Relaxed structures from a DFT study of one Ag atom on free-standing pristine monolayer 1T-HfSe2

They can include metastable forms and reference structures, such as a clean host or a free molecule. Learned potentials proposed many of the starting structures, and made any amorphous part.

A slab (1 Ag, 16 Hf and 32 Se atoms, net moment 1 μB), relaxed in r2SCAN+rVV10:
49
Lattice="15.019 0 0 -7.5095 13.0068 0 0 0 17" pbc="T T F"
Se 0.936 2.686 6.237
Se -0.947 5.96 6.237
Se 2.821 5.959 6.238
Se -2.839 9.225 6.239
Se 0.938 9.223 6.238
Se 4.711 9.225 6.24
Se 4.718 2.716 6.256
Se 8.445 2.71 6.266
Se 12.176 2.715 6.255
Se 6.578 5.94 6.254
Se 10.314 5.938 6.254
Se 8.447 9.22 6.254
Se -4.701 12.464 6.253
Se -0.924 12.487 6.254
Se 2.799 12.488 6.254
Se 6.574 12.463 6.252
Hf 8.441 11.378 7.742
Hf 6.582 1.636 7.849
Hf 10.31 1.633 7.849
Hf 2.854 1.652 7.782
Hf 14.036 1.659 7.783
Hf -2.812 4.882 7.812
Hf 0.937 4.883 7.784
Hf 4.681 4.879 7.813
Hf 8.447 4.865 7.847
Hf -0.942 8.13 7.786
Hf 2.814 8.133 7.787
Hf 6.563 8.075 7.785
Hf 10.327 8.081 7.783
Hf -2.774 11.409 7.782
Hf 0.934 11.372 7.812
Hf 4.645 11.408 7.784
Se 4.675 0.532 9.386
Se 8.448 0.53 9.389
Se 12.216 0.534 9.387
Se 0.938 0.617 9.369
Se -0.936 3.799 9.358
Se 2.811 3.8 9.356
Se 6.558 3.8 9.39
Se 10.335 3.801 9.389
Se -2.81 7.047 9.356
Se 0.936 7.045 9.353
Se 4.686 7.048 9.358
Se 8.446 7.062 9.386
Se -4.63 10.26 9.371
Se -0.937 10.292 9.356
Se 2.812 10.292 9.358
Se 6.508 10.264 9.369
Ag -6.567 11.385 10.763

A slab (1 Ag, 16 Hf and 32 Se atoms, net moment 1 μB), relaxed in r2SCAN+rVV10:
49
Lattice="15.019 0 0 -7.5095 13.0068 0 0 0 17" pbc="T T F"
Se 4.707 2.723 6.306
Se 8.429 2.719 6.305
Se 6.57 5.944 6.307
Se 2.808 5.966 6.33
Se 10.329 5.965 6.328
Se -0.94 12.459 6.329
Se 0.916 2.702 6.362
Se 12.221 2.704 6.363
Se -0.939 5.959 6.351
Se -2.822 9.216 6.35
Se 0.941 9.219 6.352
Se 4.688 9.236 6.364
Se 8.448 9.238 6.364
Se -4.712 12.453 6.364
Se 2.834 12.453 6.365
Se 6.569 12.465 6.44
Hf 2.875 1.661 7.836
Hf 10.26 1.662 7.837
Hf 6.566 8.054 7.837
Hf 6.572 1.622 7.903
Hf -0.937 1.663 7.941
Hf -2.824 4.889 7.905
Hf 0.94 4.896 7.907
Hf 4.683 4.877 7.904
Hf 8.452 4.884 7.902
Hf -4.684 8.122 7.907
Hf -0.942 8.13 7.895
Hf 2.808 8.123 7.908
Hf -6.549 11.361 7.945
Hf -2.807 11.384 7.907
Hf 0.921 11.377 7.909
Hf 4.662 11.37 7.945
Se 4.692 0.554 9.444
Se 8.445 0.557 9.444
Se 2.828 3.789 9.443
Se 10.314 3.79 9.442
Se 4.703 7.04 9.444
Se 8.436 7.037 9.443
Se 1.043 0.607 9.501
Se 12.094 0.603 9.502
Se -0.941 3.805 9.501
Se 6.57 3.793 9.458
Se -2.813 7.049 9.464
Se 0.932 7.047 9.467
Se 6.573 10.176 9.502
Se -4.684 10.29 9.501
Se -0.939 10.293 9.465
Se 2.805 10.291 9.503
Ag 6.57 12.467 10.695

A slab (1 Ag, 16 Hf and 32 Se atoms, net moment 1 μB), relaxed in r2SCAN+rVV10:
49
Lattice="15.019 0 0 -7.5095 13.0068 0 0 0 17" pbc="T T F"
Se 0.887 2.693 6.244
Se 4.655 2.688 6.219
Se 12.145 2.707 6.238
Se 6.559 5.941 6.248
Se 0.887 9.187 6.23
Se 4.658 9.189 6.241
Se 8.415 9.167 6.241
Se -4.734 12.43 6.249
Se 2.775 12.449 6.241
Se 8.422 2.712 6.25
Se -1.005 5.941 6.251
Se 2.772 5.921 6.259
Se 10.285 5.942 6.281
Se -2.868 9.171 6.257
Se -0.999 12.449 6.263
Se 6.545 12.452 6.267
Hf 2.786 1.614 7.706
Hf 6.584 1.626 7.777
Hf 10.291 1.6 7.817
Hf 13.99 1.631 7.786
Hf 0.851 4.886 7.785
Hf 4.7 4.891 7.774
Hf 8.422 4.864 7.844
Hf 12.149 4.869 7.846
Hf -0.97 8.114 7.821
Hf 2.778 8.114 7.788
Hf 6.529 8.117 7.818
Hf 10.289 8.091 7.848
Hf -2.854 11.308 7.793
Hf 8.407 11.306 7.789
Hf 0.906 11.358 7.792
Hf 4.648 11.357 7.79
Se 0.845 0.491 9.369
Se 4.699 0.501 9.359
Se 8.404 0.52 9.371
Se 12.161 0.517 9.362
Se -0.963 3.768 9.372
Se 2.78 3.823 9.354
Se 6.52 3.767 9.364
Se 10.286 3.764 9.391
Se -2.847 7.028 9.409
Se 0.907 7.024 9.36
Se 4.649 7.019 9.368
Se 8.401 7.028 9.391
Se -4.73 10.291 9.375
Se -0.973 10.28 9.365
Se 2.779 10.277 9.351
Se 6.525 10.276 9.364
Ag 2.762 1.601 10.78

A slab (1 Ag, 16 Hf and 32 Se atoms, net moment 1 μB), relaxed in r2SCAN+rVV10:
49
Lattice="15.019 0 0 -7.5095 13.0068 0 0 0 17" pbc="T T F"
Ag 12.201 0.545 6.299
Se 0.947 2.715 7.505
Se 4.692 2.718 7.542
Se 8.436 2.716 7.505
Se 12.203 2.832 7.506
Se 2.818 5.959 7.541
Se 6.564 5.961 7.541
Se -2.818 9.213 7.549
Se 4.691 9.201 7.505
Se 2.711 12.408 7.504
Se 6.673 12.405 7.503
Se -0.95 5.971 7.563
Se 10.333 5.97 7.562
Se 0.926 9.219 7.563
Se 8.459 9.219 7.563
Se -4.693 12.455 7.562
Se -0.943 12.453 7.561
Hf -0.911 1.649 9.066
Hf 2.823 1.628 9.099
Hf 6.556 1.632 9.098
Hf 10.293 1.641 9.063
Hf 0.947 4.894 9.099
Hf 4.689 4.875 9.112
Hf 8.438 4.89 9.099
Hf -0.938 8.127 9.105
Hf 2.812 8.122 9.099
Hf 6.57 8.114 9.099
Hf 10.318 8.131 9.105
Hf -2.819 11.393 9.103
Hf 4.694 11.353 9.062
Hf -2.821 4.95 9.167
Hf -6.514 11.343 9.166
Hf 0.872 11.344 9.167
Se 12.201 0.541 10.568
Se 0.922 0.556 10.641
Se 8.466 0.556 10.64
Se -0.938 3.772 10.644
Se 10.322 3.773 10.642
Se 2.834 10.306 10.642
Se 6.55 10.307 10.641
Se 4.692 0.548 10.677
Se 2.811 3.793 10.655
Se 6.573 3.791 10.656
Se 0.943 7.041 10.677
Se 8.44 7.041 10.677
Se -2.816 7.064 10.699
Se 4.693 7.051 10.655
Se -4.68 10.288 10.701
Se -0.956 10.289 10.699

A slab (16 Hf and 32 Se atoms), relaxed in r2SCAN+rVV10:
48
Lattice="15.019 0 0 -7.5095 13.0068 0 0 0 17" pbc="T T F"
Se 0.937 2.71 6.944
Se 4.692 2.712 6.946
Se 8.446 2.71 6.945
Se 12.201 2.712 6.946
Se -0.94 5.964 6.945
Se 2.814 5.962 6.944
Se 6.569 5.964 6.946
Se 10.323 5.962 6.945
Se -2.819 9.214 6.946
Se 0.937 9.215 6.945
Se 4.691 9.213 6.945
Se 8.446 9.215 6.946
Se -4.695 12.467 6.945
Se -0.941 12.466 6.944
Se 2.815 12.468 6.945
Se 6.57 12.465 6.944
Hf -0.94 1.629 8.5
Hf 2.811 1.625 8.5
Hf 6.57 1.629 8.501
Hf 10.322 1.626 8.502
Hf 0.937 4.881 8.5
Hf 4.688 4.876 8.5
Hf 8.447 4.879 8.5
Hf 12.201 4.879 8.5
Hf -4.696 8.132 8.5
Hf -0.943 8.131 8.501
Hf 2.815 8.133 8.5
Hf 6.567 8.127 8.501
Hf -2.819 11.386 8.5
Hf 0.935 11.38 8.5
Hf 4.691 11.385 8.499
Hf 8.443 11.38 8.501
Se 0.938 0.543 10.054
Se 4.691 0.542 10.056
Se 8.447 0.543 10.055
Se 12.201 0.542 10.056
Se -0.94 3.793 10.056
Se 2.815 3.795 10.056
Se 6.569 3.794 10.056
Se 10.325 3.795 10.056
Se -2.817 7.046 10.055
Se 0.937 7.045 10.055
Se 4.692 7.047 10.056
Se 8.446 7.045 10.056
Se -4.695 10.297 10.056
Se -0.94 10.298 10.056
Se 2.814 10.297 10.056
Se 6.569 10.299 10.055
